Relaxed structures from a DFT study of a free-standing (0001) film of 4 cation layers cut from wurtzite (P63mc) AlN; bare, faces named by its polarization as cut

They can include metastable forms, forms that only their symmetry keeps from distorting, and reference structures, such as a clean host or a free molecule. Many lattices were held, and may come from another functional. Learned potentials proposed many of the starting structures, and made any amorphous part.

A film (4 Al and 4 N atoms), relaxed in r2SCAN+rVV10:
8
Lattice="3.1017 0 0 1.5508 2.6861 0 0 0 20.6" pbc="T T F"
N 1.566 0.933 6.986
Al 3.117 1.829 7.082
Al 1.567 0.933 9.195
N 3.118 1.829 9.211
N 1.566 0.933 11.388
Al 3.117 1.828 11.406
Al 1.567 0.933 13.518
N 3.118 1.829 13.614
